Relaxed structures: F-43m ZnTe(110) on F-43m SiC(110)

1 cell of ZnTe(110) on 2 of SiC(110), with [1-10] along [001]; the film is strained by +1.1% and +1.1% in the plane and −0.6% along its normal. The learned potential PET-MAD placed the film on the substrate, for up to three pairs of terminations. DFT then relaxed up to 6 Å on each side of the interface, with the rest of the substrate held and the rest of the film rigid, and the same atoms of each slab alone.

The strained slab of F-43m ZnTe(110) alone (9 Te and 9 Zn atoms), relaxed in r2SCAN+rVV10:
18
Lattice="0 4.3503 0 -6.1523 0 0 0 0 30.72" pbc="T T F"
Te -3.245 0.778 6.653
Zn -2.038 2.952 7.365
Zn -4.634 0.775 8.887
Te -0.009 2.951 8.978
Te -3.106 0.77 11.075
Zn -1.582 2.944 11.111
Zn -4.645 0.763 13.221
Te -0.015 2.939 13.221
Te -3.091 0.764 15.359
Zn -1.569 2.938 15.36
Zn -4.645 0.763 17.497
Te -0.015 2.939 17.497
Te -3.105 0.77 19.645
Zn -1.58 2.944 19.607
Te -0.008 2.952 21.743
Zn -4.634 0.776 21.834
Zn -2.035 2.952 23.353
Te -3.246 0.777 24.067
